Relaxed structures from a DFT study of interstitial C near the interface of SiO2 on 4H-SiC(11-20)

They can include metastable forms and reference structures, such as a clean host or a free molecule. Learned potentials proposed many of the starting structures, and made any amorphous part.

A periodic cell (C81H4O57Si106), relaxed in r2SCAN:
248
Lattice="10.6618 0 0 0 10.0772 0 0.455 0.5969 26.1351" pbc="T T T"
C 8.134 2.123 0.548
Si 2.856 0.167 0.619
C 2.87 2.093 0.579
C 4.589 7.098 0.646
Si 4.608 5.212 0.722
Si 6.378 7.648 0.679
C 6.436 9.549 0.667
Si 8.139 0.235 0.772
Si 1.061 2.645 0.774
Si 6.361 2.751 0.772
C 0.965 4.542 0.787
C 6.374 4.624 0.808
Si 9.954 5.366 0.801
C 10.112 7.232 0.839
C 1.144 9.527 0.794
Si 1.24 7.677 0.921
Si 9.05 2.743 2.15
Si 0.162 0.186 2.246
Si 5.478 0.166 2.198
Si 3.731 2.682 2.183
C 3.719 4.565 2.24
C 7.303 7.128 2.236
Si 3.762 7.727 2.25
C 3.711 9.63 2.201
C 0.15 2.068 2.265
C 5.494 2.054 2.261
C 9.054 4.632 2.276
Si 1.946 5.171 2.295
Si 7.279 5.242 2.307
Si 9.081 7.784 2.288
C 9.048 9.671 2.267
C 2.035 7.038 2.396
Si 2.825 0.177 3.749
C 2.818 2.07 3.735
C 8.157 2.099 3.729
C 6.384 9.628 3.747
Si 8.153 0.208 3.784
Si 1.037 2.69 3.797
Si 6.376 2.696 3.786
C 1.041 4.571 3.82
C 6.375 4.584 3.81
Si 4.604 5.21 3.782
Si 9.935 5.221 3.816
C 4.644 7.11 3.777
C 9.945 7.121 3.819
Si 1.066 7.727 3.836
Si 6.407 7.744 3.777
C 1.055 9.617 3.778
Si 0.151 0.175 5.316
Si 5.481 0.176 5.293
C 0.145 2.065 5.324
C 5.48 2.068 5.313
Si 3.702 2.691 5.288
Si 9.034 2.701 5.297
C 3.706 4.581 5.313
C 9.037 4.586 5.334
Si 1.933 5.21 5.341
Si 7.262 5.216 5.336
C 7.276 7.111 5.317
Si 3.72 7.732 5.306
Si 9.045 7.741 5.337
C 3.707 9.62 5.292
C 9.033 9.631 5.316
C 1.945 7.104 5.356
Si 2.809 0.172 6.831
Si 8.138 0.178 6.847
C 2.805 2.066 6.824
C 8.135 2.071 6.836
Si 4.591 5.21 6.849
C 4.599 7.104 6.836
Si 6.371 7.732 6.842
C 6.363 9.62 6.834
Si 1.028 2.69 6.86
Si 6.359 2.692 6.852
C 1.034 4.578 6.868
C 6.365 4.58 6.86
Si 9.923 5.214 6.865
C 9.929 7.109 6.866
Si 1.042 7.731 6.871
C 1.032 9.619 6.853
C 5.462 2.064 8.385
C 10.791 2.066 8.397
Si 3.685 2.687 8.366
Si 9.017 2.692 8.384
C 3.694 4.574 8.38
C 9.026 4.579 8.389
Si 1.921 5.208 8.4
Si 7.251 5.21 8.39
C 1.926 7.104 8.396
C 7.257 7.104 8.373
Si 3.699 7.726 8.364
Si 9.029 7.731 8.39
C 3.688 9.614 8.368
C 9.018 9.62 8.383
Si 5.463 10.248 8.371
Si 10.793 10.251 8.388
C 2.784 2.056 9.889
C 8.116 2.064 9.919
Si 1.01 2.688 9.942
Si 6.341 2.686 9.929
C 1.026 4.574 9.933
C 6.357 4.573 9.921
Si 4.582 5.202 9.914
Si 9.915 5.207 9.919
C 4.589 7.095 9.88
C 9.92 7.102 9.919
Si 1.027 7.729 9.922
Si 6.362 7.726 9.898
C 1.009 9.62 9.926
C 6.342 9.615 9.908
Si 2.786 10.242 9.904
Si 8.118 10.246 9.915
Si 3.66 2.675 11.421
C 3.686 4.556 11.443
C 9.026 4.574 11.447
Si 7.249 5.202 11.449
C 1.916 7.099 11.445
C 7.271 7.098 11.418
Si 3.69 7.71 11.398
C 3.666 9.599 11.439
C 8.995 9.618 11.45
Si 5.431 10.248 11.439
C 5.436 2.061 11.469
C 10.763 2.076 11.5
Si 8.994 2.687 11.46
Si 1.921 5.205 11.466
Si 9.037 7.731 11.451
Si 10.768 10.255 11.466
C 2.72 2.029 12.895
C 4.632 7.027 12.853
Si 6.365 7.731 12.915
C 8.074 2.041 12.995
Si 6.319 2.68 13.028
C 1.065 4.612 13.034
C 6.364 4.56 12.995
Si 4.584 5.151 12.983
Si 9.936 5.223 12.962
C 9.929 7.106 12.996
Si 1.043 7.737 12.988
C 0.976 9.613 13
C 6.29 9.623 12.967
Si 2.74 10.23 12.969
Si 8.068 10.222 12.982
Si 1.004 2.716 13.05
Si 3.801 7.672 14.32
Si 3.55 2.584 14.422
Si 8.964 2.719 14.45
C 3.688 9.512 14.448
C 9.021 4.6 14.47
Si 7.27 5.283 14.468
C 7.233 7.14 14.454
C 2.037 7.191 14.489
Si 8.989 7.696 14.52
C 8.965 9.551 14.467
Si 10.68 10.203 14.512
C 5.336 2.028 14.551
C 10.713 2.026 14.582
C 3.705 4.487 14.565
Si 1.972 5.314 14.577
Si 5.417 10.209 14.55
H 8.472 9.924 15.373
H 2.85 2.069 15.613
O 4.673 7.209 15.638
O 6.419 4.98 15.824
O 0.939 5.056 15.806
O 6.148 9.42 15.793
O 3.036 9.45 15.779
O 5.437 2.679 15.868
Si 9.993 5.309 15.905
O 9.658 6.917 15.851
Si 6.196 7.768 15.867
Si 1.767 8.37 15.93
O 0.542 9.434 15.861
O 8.459 2.331 15.982
O 0.345 2.426 15.985
Si 4.965 4.278 15.965
Si 9.702 2.802 16.949
O 9.598 4.423 17.216
O 6.674 7.349 17.333
O 1.652 7.516 17.291
O 4.332 4.639 17.392
O 9.763 2.075 18.356
O 8.326 8.964 18.447
Si 6.887 8.197 18.686
Si 4.512 4.241 18.939
Si 1.639 7.763 18.887
O 5.629 9.203 18.927
O 4.183 2.676 19.109
O 0.43 8.851 19.106
O 3.202 8.032 19.196
O 6.028 4.468 19.404
Si 9.542 9.094 19.513
O 3.434 10.413 19.718
O 3.476 5.069 19.834
Si 4.275 9.066 19.808
Si 9.238 2.022 19.886
O 1.312 6.539 19.904
O 6.888 7.228 19.945
O 7.738 2.585 20.02
Si 3.35 1.839 20.188
O 1.802 2.272 20.21
O 9.379 10.531 20.252
Si 6.956 3.886 20.596
Si 2.378 5.698 20.824
O 10.103 2.945 20.879
C 9.049 7.886 20.907
O 7.921 5.084 21.059
O 4.585 8.694 21.346
Si 0.968 3.021 21.363
Si 7.455 6.613 21.41
O 1.488 4.545 21.532
O 3.886 2.007 21.696
O 6.058 3.418 21.852
O 9.606 8.479 21.889
O 3.169 6.555 21.951
O 5.879 6.534 22.064
Si 4.542 7.383 22.309
Si 5.133 2.37 22.635
O 1.124 2.284 22.812
O 5.941 1.022 22.992
O 8.102 6.798 23.013
Si 8.797 8.178 23.36
O 7.816 9.433 23.43
O 4.438 7.895 23.861
Si 7.141 0.703 24.014
O 8.16 1.964 23.969
O 4.594 2.99 24.015
O 10.09 3.742 24.056
Si 0.918 3.125 24.178
O 10.131 8.168 24.233
O 2.26 4.043 24.363
O 7.64 4.5 24.474
Si 8.704 3.265 24.773
Si 3.685 3.699 25.124
Si 3.995 8.347 25.342
O 4.344 5.132 25.541
Si 7.813 5.788 25.479
O 7.524 7.444 25.486
O 3.89 9.987 25.469
O 6.445 10.595 25.483
O 0.808 2.446 25.65
Si 10.357 9.005 25.572
O 1.022 9.965 25.57
O 9.199 10.129 25.61
H 6.033 2.929 25.749
O 9.424 5.675 25.683
O 2.511 7.746 25.718
H 1.943 5.539 26.051

A periodic cell (C81H4O57Si106, charge +1, net moment 1 μB), relaxed in r2SCAN:
248
Lattice="10.6618 0 0 0 10.0772 0 0.455 0.5969 26.1351" pbc="T T T"
C 2.741 2.07 0.538
Si 2.781 0.148 0.636
C 6.389 9.564 0.648
C 8.155 2.087 0.651
Si 6.366 2.75 0.702
C 0.876 4.534 0.745
C 6.336 4.618 0.746
Si 4.556 5.2 0.713
C 4.542 7.09 0.679
Si 6.321 7.684 0.716
Si 8.096 0.167 0.834
Si 0.955 2.655 0.75
Si 9.852 5.346 0.763
C 10.031 7.208 0.782
C 1.067 9.517 0.794
Si 1.163 7.664 0.912
Si 5.414 0.181 2.166
C 0.096 2.053 2.249
C 5.44 2.07 2.188
Si 3.657 2.68 2.165
Si 9.009 2.737 2.231
C 3.65 4.558 2.218
C 7.244 7.119 2.246
C 3.65 9.629 2.204
Si 0.11 0.163 2.263
C 8.995 4.625 2.27
Si 1.874 5.165 2.28
Si 7.218 5.232 2.289
Si 3.697 7.718 2.266
Si 9.027 7.754 2.28
C 9.007 9.637 2.296
C 1.962 7.031 2.386
C 2.77 2.064 3.722
C 8.093 2.088 3.748
C 6.321 9.63 3.723
Si 2.773 0.172 3.759
Si 8.093 0.193 3.801
Si 0.993 2.684 3.794
Si 6.309 2.695 3.764
C 0.984 4.562 3.806
C 6.311 4.58 3.786
Si 4.539 5.206 3.778
Si 9.879 5.218 3.816
C 4.58 7.105 3.782
C 9.891 7.111 3.81
Si 1.008 7.719 3.842
Si 6.345 7.741 3.782
C 1.004 9.61 3.784
Si 0.096 0.17 5.324
Si 5.424 0.175 5.288
C 5.423 2.067 5.292
C 10.752 2.062 5.312
Si 3.648 2.69 5.288
Si 8.977 2.699 5.313
C 3.648 4.578 5.306
C 8.978 4.583 5.327
Si 1.876 5.206 5.34
Si 7.202 5.214 5.327
C 7.216 7.11 5.314
Si 3.662 7.728 5.316
Si 8.987 7.735 5.337
C 3.652 9.617 5.293
C 8.978 9.626 5.321
C 1.887 7.1 5.355
Si 2.754 0.172 6.837
C 2.751 2.067 6.819
C 8.081 2.07 6.839
Si 6.305 2.692 6.846
C 6.309 4.58 6.85
C 4.543 7.104 6.839
Si 6.315 7.733 6.846
C 6.307 9.622 6.826
Si 8.083 0.177 6.854
Si 0.975 2.691 6.86
C 0.978 4.578 6.863
Si 4.535 5.211 6.852
Si 9.867 5.214 6.866
C 9.873 7.108 6.862
Si 0.985 7.731 6.877
C 0.978 9.619 6.854
C 5.408 2.068 8.376
C 10.738 2.07 8.394
Si 3.631 2.69 8.368
Si 8.963 2.695 8.387
C 3.64 4.578 8.38
C 8.972 4.582 8.386
Si 1.866 5.211 8.404
Si 7.197 5.213 8.389
C 1.87 7.107 8.4
C 7.202 7.107 8.372
Si 3.644 7.729 8.371
Si 8.975 7.734 8.393
C 3.635 9.617 8.369
C 8.965 9.622 8.383
Si 5.409 10.251 8.371
Si 10.74 10.254 8.394
C 2.732 2.063 9.89
C 8.064 2.07 9.915
Si 0.959 2.695 9.945
Si 6.288 2.691 9.928
C 0.975 4.582 9.937
C 6.304 4.578 9.918
Si 4.529 5.208 9.921
Si 9.863 5.214 9.922
C 4.535 7.101 9.886
C 9.867 7.108 9.92
Si 0.974 7.735 9.933
Si 6.308 7.732 9.901
C 0.957 9.626 9.928
C 6.29 9.621 9.906
Si 2.734 10.249 9.908
Si 8.066 10.252 9.918
Si 3.608 2.685 11.426
C 8.976 4.584 11.447
Si 7.197 5.209 11.449
C 7.218 7.106 11.418
Si 3.636 7.718 11.407
C 3.615 9.608 11.44
C 8.946 9.626 11.45
Si 5.38 10.257 11.441
C 5.382 2.069 11.465
C 10.713 2.087 11.5
Si 8.944 2.697 11.455
C 3.635 4.565 11.453
Si 1.87 5.216 11.478
C 1.863 7.11 11.46
Si 8.986 7.74 11.455
Si 10.719 10.265 11.471
C 2.672 2.044 12.903
C 4.575 7.038 12.865
Si 6.311 7.741 12.915
C 8.019 2.051 12.978
Si 6.266 2.689 13.025
C 1.02 4.63 13.05
C 6.311 4.569 12.996
Si 4.531 5.161 13.001
Si 9.889 5.238 12.966
C 9.879 7.12 13
Si 0.992 7.752 13.011
C 0.928 9.628 13.004
C 6.244 9.631 12.967
Si 2.692 10.244 12.97
Si 8.021 10.231 12.982
Si 0.955 2.732 13.055
Si 3.745 7.687 14.334
Si 3.499 2.597 14.435
Si 8.907 2.736 14.423
C 7.182 7.151 14.449
C 3.649 9.53 14.444
C 8.976 4.615 14.465
Si 7.227 5.293 14.462
C 1.98 7.221 14.536
Si 8.94 7.71 14.525
C 8.915 9.563 14.469
Si 5.376 10.219 14.549
Si 10.627 10.223 14.512
C 5.289 2.037 14.555
C 10.651 2.042 14.572
C 3.658 4.501 14.601
Si 1.92 5.335 14.61
H 8.431 9.938 15.379
H 2.797 2.076 15.623
O 4.618 7.219 15.655
O 6.386 4.991 15.823
O 0.884 5.081 15.839
O 6.093 9.424 15.807
O 3.009 9.509 15.777
O 8.367 2.34 15.936
O 5.404 2.679 15.875
Si 9.933 5.321 15.919
O 9.599 6.929 15.859
Si 6.141 7.77 15.853
O 0.499 9.482 15.868
O 10.922 2.447 15.977
Si 4.943 4.276 15.99
Si 1.738 8.447 15.97
Si 9.595 2.804 16.917
O 9.511 4.42 17.211
O 6.636 7.348 17.328
O 1.683 7.734 17.412
O 4.41 4.608 17.47
O 8.476 9.226 18.097
O 9.587 2.043 18.305
Si 7.213 8.236 18.518
Si 4.722 4.28 19.011
Si 1.991 7.856 18.983
C 9.232 8.471 19.011
O 3.605 7.926 19.141
O 4.349 2.749 19.307
O 6.049 8.961 19.326
O 6.288 4.452 19.39
O 8.339 7.485 19.469
O 1.234 9.141 19.642
O 3.851 10.388 19.567
O 1.569 6.54 19.84
Si 9.386 2.143 19.89
Si 4.545 8.993 19.89
O 3.838 5.218 19.958
Si 3.528 1.723 20.211
O 1.956 2.1 20.181
Si 10.372 9.296 20.183
O 7.869 2.515 20.293
O 9.901 0.738 20.467
O 10.325 3.279 20.555
Si 6.991 3.807 20.701
Si 2.582 5.728 20.813
Si 1.117 3.04 21.178
O 1.793 4.475 21.453
O 7.851 4.933 21.466
O 4.609 8.713 21.478
O 10.231 8.592 21.62
O 3.935 1.701 21.778
O 5.853 3.413 21.785
O 3.148 6.606 22.052
O 5.793 6.47 22.185
Si 4.502 7.411 22.424
Si 7.282 5.969 22.554
O 8.316 7.166 22.63
Si 5.146 2.272 22.665
O 1.051 2.356 22.679
Si 9.212 8.452 22.843
O 6.208 1.131 23.012
O 8.211 9.679 23.157
Si 7.413 0.721 23.998
O 4.546 2.89 24.027
Si 0.907 3.28 23.974
O 10.068 3.914 23.983
O 4.467 7.905 23.959
O 8.423 2.02 24.128
O 7.23 5.316 24.057
O 10.204 8.234 24.102
O 2.258 4.044 24.339
Si 9.359 2.897 25.096
Si 3.668 3.653 25.118
Si 3.963 8.364 25.405
O 6.549 10.53 25.39
O 0.5 2.554 25.506
O 4.308 5.088 25.532
Si 7.704 5.951 25.459
O 7.51 7.58 25.537
Si 10.304 8.978 25.496
O 3.876 10.004 25.499
H 6.15 2.915 25.612
O 0.942 9.998 25.573
O 9.144 10.11 25.629
O 9.283 5.593 25.663
O 2.465 7.764 25.717
H 1.866 5.531 26.016

A periodic cell (C81H4O57Si106, charge +1, net moment 1 μB), relaxed in r2SCAN:
248
Lattice="10.6618 0 0 0 10.0772 0 0.455 0.5969 26.1351" pbc="T T T"
C 8.1 2.111 0.518
Si 2.811 0.158 0.626
C 2.818 2.08 0.589
C 6.422 9.515 0.637
Si 8.121 0.21 0.72
Si 4.573 5.185 0.725
C 4.557 7.075 0.674
C 10.053 7.227 0.73
Si 6.348 7.621 0.679
Si 1.014 2.635 0.769
Si 6.326 2.721 0.775
C 0.937 4.533 0.777
C 6.338 4.593 0.827
Si 9.927 5.354 0.784
C 1.095 9.518 0.764
Si 1.18 7.672 0.891
Si 9.021 2.731 2.137
Si 5.45 0.149 2.175
Si 0.131 0.174 2.23
Si 3.695 2.669 2.19
C 3.685 4.551 2.241
C 7.276 7.106 2.228
Si 9.05 7.772 2.234
C 3.678 9.617 2.198
C 9.02 9.659 2.228
C 5.46 2.036 2.26
C 0.118 2.057 2.26
C 9.03 4.622 2.266
Si 1.913 5.162 2.291
Si 7.252 5.223 2.318
Si 3.721 7.713 2.261
C 1.985 7.033 2.372
C 2.793 2.059 3.741
C 8.134 2.089 3.718
C 6.36 9.615 3.73
Si 2.802 0.168 3.752
Si 8.13 0.196 3.76
Si 1.013 2.681 3.795
Si 6.351 2.682 3.785
C 1.018 4.562 3.818
C 6.35 4.571 3.817
Si 4.579 5.199 3.785
Si 9.913 5.213 3.807
C 4.614 7.099 3.78
C 9.918 7.115 3.781
Si 1.038 7.72 3.826
Si 6.382 7.732 3.77
C 1.03 9.61 3.767
Si 0.135 0.169 5.311
Si 5.466 0.167 5.288
C 0.129 2.059 5.325
C 5.464 2.059 5.316
Si 3.685 2.683 5.294
Si 9.018 2.694 5.291
C 3.688 4.573 5.319
C 9.02 4.58 5.33
Si 1.915 5.203 5.34
Si 7.245 5.208 5.338
C 1.924 7.098 5.349
C 7.256 7.104 5.311
Si 3.701 7.724 5.312
Si 9.026 7.734 5.316
C 3.691 9.613 5.293
C 9.016 9.625 5.299
Si 2.799 0.168 6.837
Si 8.129 0.173 6.84
C 2.796 2.062 6.834
C 8.127 2.067 6.836
C 4.587 7.1 6.844
Si 6.361 7.728 6.842
C 6.353 9.615 6.832
Si 1.019 2.686 6.863
Si 6.35 2.687 6.854
C 1.024 4.574 6.873
C 6.354 4.575 6.867
Si 4.58 5.206 6.855
Si 9.912 5.21 6.861
C 9.916 7.106 6.852
Si 1.03 7.727 6.869
C 1.022 9.616 6.851
C 5.459 2.062 8.393
C 10.789 2.065 8.406
Si 3.682 2.685 8.375
Si 9.014 2.69 8.383
C 3.691 4.573 8.393
C 9.023 4.578 8.392
Si 1.917 5.207 8.405
Si 7.248 5.208 8.394
C 1.92 7.103 8.401
C 7.252 7.103 8.377
Si 3.695 7.724 8.376
Si 9.026 7.729 8.385
C 3.685 9.613 8.378
C 9.015 9.618 8.38
Si 5.461 10.246 8.375
Si 10.791 10.249 8.39
C 2.787 2.058 9.906
C 8.12 2.064 9.924
Si 1.014 2.69 9.95
Si 6.345 2.687 9.933
C 1.03 4.576 9.947
C 6.361 4.574 9.934
Si 4.585 5.204 9.927
Si 9.918 5.209 9.921
C 4.592 7.097 9.9
C 9.924 7.103 9.92
Si 1.032 7.729 9.932
Si 6.366 7.728 9.905
C 1.013 9.621 9.934
C 6.346 9.617 9.915
Si 2.79 10.242 9.916
Si 8.123 10.247 9.916
Si 3.668 2.68 11.435
C 7.281 7.103 11.431
Si 3.702 7.713 11.425
Si 5.441 10.252 11.448
C 5.443 2.066 11.479
C 10.774 2.08 11.516
Si 9.004 2.691 11.46
C 3.697 4.561 11.467
C 9.036 4.578 11.457
Si 1.931 5.21 11.48
Si 7.259 5.207 11.459
C 1.929 7.103 11.464
Si 9.051 7.734 11.455
C 3.677 9.603 11.458
C 9.007 9.621 11.455
Si 10.782 10.257 11.475
C 2.738 2.036 12.922
C 4.646 7.037 12.899
Si 6.381 7.74 12.928
C 8.082 2.045 12.996
Si 6.33 2.689 13.028
C 6.378 4.569 13.018
Si 4.598 5.16 13.008
Si 9.954 5.229 12.97
C 9.956 7.111 13.003
Si 1.073 7.743 13.012
C 0.997 9.618 13.014
C 6.303 9.63 12.981
Si 2.761 10.234 12.99
Si 8.084 10.226 12.985
Si 1.018 2.725 13.065
C 1.085 4.621 13.058
Si 3.564 2.601 14.446
Si 8.973 2.727 14.441
Si 3.848 7.681 14.391
C 9.039 4.607 14.479
Si 7.293 5.297 14.484
C 2.07 7.207 14.543
C 7.267 7.158 14.465
Si 9.026 7.7 14.521
C 3.714 9.524 14.485
C 8.987 9.555 14.47
Si 10.697 10.215 14.515
C 5.356 2.044 14.566
C 10.719 2.032 14.59
C 3.73 4.502 14.611
Si 1.99 5.325 14.61
Si 5.442 10.23 14.562
H 8.496 9.935 15.374
H 2.88 2.081 15.646
O 4.76 7.263 15.728
O 0.959 5.056 15.84
O 3.062 9.475 15.818
O 6.196 9.477 15.822
O 5.499 2.693 15.874
O 6.454 5.018 15.862
Si 10.011 5.306 15.918
O 9.686 6.917 15.861
Si 6.292 7.831 15.887
O 0.557 9.467 15.875
O 8.446 2.328 15.964
O 0.337 2.419 16.003
Si 5.013 4.285 15.995
Si 1.78 8.408 15.969
Si 9.678 2.79 16.941
O 9.597 4.408 17.222
O 6.993 7.532 17.333
O 1.641 7.617 17.372
O 4.45 4.606 17.466
O 9.655 2.039 18.345
Si 7.233 8.165 18.776
Si 4.601 4.355 19.039
Si 1.695 7.818 18.966
O 8.579 9.029 18.971
O 3.246 8.158 19.246
O 5.887 8.787 19.344
O 4.011 2.926 19.418
O 0.585 8.935 19.373
O 6.162 4.422 19.503
O 8.737 6.07 19.492
O 3.971 0.455 19.578
Si 9.336 2.146 19.917
O 3.793 5.472 19.853
O 1.404 6.515 19.893
C 7.836 6.695 19.939
Si 4.391 9.039 19.923
Si 9.821 9.281 20.03
O 1.744 1.927 20.229
O 7.775 2.449 20.175
Si 3.35 1.749 20.268
O 9.719 0.714 20.538
O 10.224 3.249 20.682
Si 6.845 3.619 20.745
Si 2.505 5.722 20.795
Si 1.039 2.96 21.272
O 1.852 4.356 21.326
O 9.586 8.391 21.354
O 4.463 8.726 21.499
O 7.708 4.675 21.622
O 5.712 3.138 21.743
Si 7.277 6.194 21.831
O 3.66 1.682 21.852
O 5.727 6.494 22.063
O 3.064 6.567 22.067
Si 4.404 7.405 22.421
Si 4.939 2.119 22.717
O 1.015 2.319 22.764
O 8.225 6.934 22.874
Si 9.005 8.368 22.864
O 5.874 0.86 23.018
O 7.951 9.536 23.16
O 8.046 2.019 23.92
O 10.202 8.347 23.938
Si 7.176 0.645 23.956
O 10.022 3.753 24.029
O 4.47 7.853 23.954
O 4.513 2.867 24.062
Si 0.852 3.137 24.155
O 2.222 4.024 24.33
O 7.584 4.565 24.448
Si 8.632 3.291 24.75
Si 3.626 3.665 25.137
Si 3.977 8.348 25.409
Si 10.322 9.001 25.415
O 6.468 10.467 25.41
O 4.326 5.09 25.528
Si 7.776 5.789 25.534
O 7.455 7.413 25.479
O 0.978 9.977 25.538
O 3.879 9.987 25.482
O 9.144 10.115 25.519
O 0.756 2.461 25.627
H 6.012 2.889 25.742
O 9.388 5.643 25.677
O 2.481 7.747 25.701
H 1.919 5.529 26.043

A periodic cell (C81H4O57Si106, charge -1, net moment 1 μB), relaxed in r2SCAN:
248
Lattice="10.6618 0 0 0 10.0772 0 0.455 0.5969 26.1351" pbc="T T T"
C 8.097 2.107 0.524
Si 2.803 0.163 0.629
C 2.818 2.083 0.592
C 6.417 9.516 0.635
Si 8.116 0.21 0.723
Si 4.572 5.189 0.714
C 4.548 7.08 0.662
C 10.05 7.229 0.74
Si 6.341 7.624 0.674
Si 1.016 2.639 0.768
Si 6.326 2.728 0.767
C 0.931 4.537 0.777
C 6.338 4.601 0.813
Si 9.919 5.359 0.778
C 1.086 9.521 0.765
Si 1.174 7.676 0.891
Si 9.017 2.732 2.133
Si 0.125 0.178 2.228
Si 5.447 0.152 2.169
Si 3.694 2.674 2.186
C 3.683 4.557 2.237
C 7.271 7.11 2.227
Si 9.046 7.775 2.234
C 3.674 9.621 2.2
C 9.015 9.662 2.235
C 5.458 2.042 2.259
C 0.116 2.062 2.262
C 9.026 4.624 2.263
Si 1.91 5.168 2.286
Si 7.248 5.227 2.305
Si 3.719 7.717 2.251
C 1.982 7.038 2.373
Si 2.799 0.173 3.748
C 2.791 2.065 3.742
C 8.131 2.094 3.719
C 6.356 9.621 3.729
Si 8.125 0.201 3.762
Si 1.01 2.686 3.794
Si 6.349 2.688 3.782
C 1.016 4.567 3.817
C 6.349 4.577 3.811
Si 4.577 5.205 3.779
Si 9.909 5.218 3.802
C 4.611 7.104 3.776
C 9.915 7.119 3.782
Si 1.034 7.726 3.825
Si 6.378 7.738 3.764
C 1.027 9.615 3.765
Si 0.133 0.172 5.309
Si 5.465 0.174 5.286
C 0.126 2.065 5.326
C 5.461 2.067 5.315
Si 3.683 2.69 5.292
Si 9.014 2.7 5.291
C 3.688 4.58 5.315
C 9.018 4.586 5.328
Si 1.913 5.21 5.337
Si 7.242 5.214 5.333
C 1.922 7.104 5.347
C 7.253 7.111 5.308
Si 3.699 7.731 5.308
Si 9.025 7.741 5.315
C 3.688 9.62 5.293
C 9.014 9.631 5.301
Si 2.798 0.175 6.838
Si 8.127 0.18 6.838
C 2.794 2.07 6.834
C 8.124 2.074 6.837
C 4.585 7.108 6.84
Si 6.359 7.736 6.84
C 1.02 9.623 6.85
C 6.351 9.623 6.829
Si 1.017 2.694 6.863
Si 6.348 2.694 6.853
C 1.024 4.582 6.87
C 6.353 4.583 6.864
Si 4.579 5.214 6.853
Si 9.911 5.217 6.859
C 9.914 7.113 6.851
Si 1.028 7.736 6.866
C 5.458 2.071 8.391
C 10.787 2.074 8.406
Si 3.68 2.694 8.376
Si 9.013 2.699 8.384
C 3.69 4.582 8.391
C 9.023 4.587 8.39
Si 1.916 5.215 8.404
Si 7.247 5.217 8.393
C 1.919 7.111 8.398
C 7.251 7.111 8.373
Si 3.696 7.734 8.375
Si 9.025 7.738 8.385
C 3.684 9.622 8.376
C 9.014 9.627 8.38
Si 5.46 10.253 8.373
Si 10.791 10.258 8.391
C 2.786 2.067 9.906
C 8.119 2.075 9.923
Si 6.343 2.697 9.935
C 1.03 4.586 9.945
C 6.361 4.585 9.931
Si 4.586 5.213 9.928
Si 9.917 5.219 9.922
C 4.591 7.107 9.898
C 9.924 7.114 9.916
Si 1.033 7.739 9.931
Si 6.366 7.738 9.904
C 1.013 9.631 9.931
C 6.346 9.627 9.911
Si 2.79 10.251 9.916
Si 8.123 10.257 9.917
Si 1.013 2.699 9.953
Si 3.668 2.691 11.438
C 7.281 7.115 11.427
Si 3.703 7.724 11.427
Si 5.442 10.264 11.448
C 5.443 2.078 11.477
C 10.773 2.09 11.515
Si 9.003 2.702 11.464
C 3.698 4.573 11.466
C 9.036 4.59 11.455
Si 1.931 5.22 11.482
Si 7.258 5.219 11.46
C 1.93 7.114 11.46
Si 9.052 7.746 11.455
C 3.677 9.614 11.455
C 9.006 9.632 11.453
Si 10.78 10.267 11.475
C 2.735 2.049 12.919
C 4.649 7.049 12.897
Si 6.385 7.75 12.934
C 8.084 2.059 12.995
Si 6.332 2.703 13.033
C 6.379 4.583 13.014
Si 4.599 5.172 13.014
Si 9.952 5.241 12.974
C 9.957 7.124 12.996
Si 1.075 7.753 13.014
C 0.996 9.63 13.009
C 6.304 9.641 12.973
Si 2.76 10.245 12.991
Si 8.084 10.238 12.988
Si 1.017 2.736 13.071
C 1.084 4.632 13.055
Si 3.567 2.612 14.445
Si 8.972 2.743 14.448
Si 3.86 7.696 14.398
C 9.037 4.623 14.478
Si 7.29 5.316 14.49
C 2.078 7.216 14.536
C 7.266 7.174 14.466
Si 9.024 7.711 14.523
C 3.713 9.536 14.476
C 8.988 9.567 14.468
Si 10.697 10.225 14.518
C 10.717 2.043 14.596
C 5.353 2.057 14.552
C 3.73 4.512 14.613
Si 1.993 5.338 14.611
Si 5.438 10.244 14.554
H 8.498 9.94 15.375
H 2.874 2.088 15.637
O 4.777 7.288 15.724
O 0.958 5.059 15.832
O 9.709 6.932 15.839
O 3.063 9.484 15.81
O 6.2 9.506 15.8
O 5.483 2.691 15.873
O 6.446 5.016 15.853
Si 10.01 5.321 15.93
Si 6.316 7.861 15.928
O 0.564 9.471 15.867
O 8.44 2.342 15.962
O 0.327 2.42 16.01
Si 5.01 4.283 16.014
Si 1.785 8.41 15.975
Si 9.666 2.801 16.959
O 9.596 4.416 17.213
O 7.05 7.566 17.317
O 1.66 7.598 17.353
O 4.44 4.581 17.48
O 9.638 2.063 18.358
Si 7.255 8.106 18.854
O 8.602 9.061 18.936
Si 4.638 4.257 19.049
Si 1.725 7.752 18.964
O 5.878 8.94 19.146
O 3.296 8.04 19.219
O 3.997 2.829 19.362
O 6.2 4.24 19.438
O 0.621 8.856 19.384
O 8.736 6.198 19.538
O 3.812 10.429 19.59
O 1.462 6.413 19.841
Si 4.437 8.984 19.846
Si 9.352 2.095 19.948
O 3.86 5.352 19.922
C 7.673 6.768 20.001
Si 9.824 9.212 20.006
O 1.727 1.929 20.242
Si 3.321 1.695 20.261
O 7.8 2.358 20.269
O 9.812 0.67 20.503
O 10.22 3.22 20.717
Si 6.897 3.595 20.759
Si 2.544 5.674 20.801
Si 1.034 2.951 21.29
O 1.862 4.336 21.381
O 9.663 8.409 21.398
O 4.603 8.628 21.414
O 5.712 3.114 21.725
O 7.706 4.648 21.651
Si 7.284 6.215 21.713
O 3.663 1.65 21.844
O 3.073 6.574 22.048
O 5.733 6.38 22.234
Si 4.459 7.354 22.398
Si 4.946 2.108 22.693
O 1.022 2.297 22.787
Si 8.993 8.296 22.848
O 8.219 6.877 22.895
O 5.872 0.847 23.027
O 7.957 9.494 23.184
Si 7.181 0.611 23.941
O 8.058 1.986 23.931
O 4.42 7.906 23.918
O 10.025 3.743 24.05
O 10.18 8.307 23.963
O 4.5 2.846 24.051
Si 0.852 3.124 24.159
O 2.214 4.024 24.349
O 7.577 4.528 24.469
Si 8.628 3.269 24.74
Si 3.63 3.657 25.123
Si 3.965 8.357 25.382
Si 10.313 8.988 25.407
O 6.468 10.462 25.409
O 4.324 5.082 25.527
Si 7.774 5.794 25.494
O 7.451 7.42 25.484
O 0.975 9.965 25.538
O 3.868 9.996 25.489
O 9.15 10.113 25.538
O 0.759 2.451 25.638
H 6.004 2.88 25.745
O 9.384 5.655 25.671
O 2.476 7.748 25.709
H 1.914 5.529 26.042
